Relaxed structures: In0.6875Al0.3125P/In0.9375Ga0.0625P on InP(001)

Each layer is strained to the substrate's lattice, and an alloy is one quasirandom cell.

A superlattice of the two layers (Al6GaIn41P48), relaxed in r2SCAN:
96
Lattice="8.3226 0 0 0 8.3226 0 0 0 34.2603" pbc="T T T"
In 0.011 4.151 0.636
In 4.15 4.151 0.623
In 0.011 0.011 0.693
Al 4.152 0.01 0.658
P 2.205 0.008 2.049
P 6.12 0.019 2.019
P 6.238 4.143 2.053
P 2.085 4.155 2.086
In 2.123 2.083 3.544
In 6.2 2.084 3.53
In 2.125 6.242 3.524
In 6.202 6.24 3.468
P 8.319 2.075 4.943
P 8.301 6.252 4.89
P 4.19 6.136 5.016
P 4.166 2.187 5.07
Al 4.182 4.185 6.388
In 8.296 4.185 6.379
In 4.186 8.302 6.377
In 8.295 8.302 6.372
P 2.191 4.269 7.71
P 6.125 4.165 7.804
P 2.079 8.219 7.775
P 6.241 0 7.871
In 2.121 2.091 9.07
Al 6.206 2.084 9.076
Al 2.116 6.238 9.064
Al 6.208 6.24 9.07
P -0.001 6.217 10.236
P 8.22 2.104 10.33
P 4.164 6.338 10.365
P 4.269 1.986 10.46
In 8.301 8.297 11.722
In 4.184 4.186 11.779
In 8.299 4.187 11.772
Al 4.183 8.3 11.763
P 2.176 8.317 13.072
P 6.146 8.294 13.125
P 2.079 4.164 13.193
P 6.243 4.182 13.249
In 2.1 2.047 14.597
In 6.224 2.046 14.617
In 2.101 6.272 14.61
In 6.225 6.272 14.672
P 0.008 2.054 16.049
P 4.155 2.069 16.09
P 4.143 6.249 16.121
P 0.02 6.266 16.08
In 0.012 4.149 17.506
In 0.012 0.009 17.558
In 4.15 0.009 17.573
In 4.151 4.149 17.553
P 2.077 0.018 19.039
P 6.246 0.006 19.005
P 2.069 4.141 19.013
P 6.254 4.153 18.98
In 6.246 6.235 20.442
In 2.077 2.086 20.523
In 6.246 2.085 20.465
In 2.077 6.235 20.458
P 4.168 6.239 21.903
P 8.317 6.24 21.909
P 4.188 2.082 21.959
P 8.296 2.081 21.966
In 4.188 4.185 23.394
In 8.296 4.186 23.397
In 4.188 8.297 23.396
In 8.297 8.297 23.398
P 2.081 4.162 24.807
P 2.08 8.321 24.816
P 6.242 4.267 24.903
P 6.244 8.218 24.911
In 2.077 2.086 26.261
In 6.245 2.086 26.26
In 2.077 6.236 26.261
Ga 6.244 6.237 26.262
P 4.265 6.234 27.608
P 8.218 6.227 27.623
P 4.162 2.089 27.702
P 8.321 2.096 27.718
In 4.185 4.187 29.129
In 4.186 8.297 29.1
In 8.298 8.297 29.107
In 8.297 4.188 29.167
P 2.084 8.296 30.528
P 2.099 4.187 30.592
P 6.221 4.168 30.648
P 6.239 8.317 30.584
In 2.102 2.051 32
In 6.22 2.052 32.064
In 2.102 6.271 32.057
In 6.219 6.271 32.079
P 4.142 1.965 33.54
P 0.018 2.065 33.457
P 0.007 6.258 33.49
P 4.153 6.357 33.572
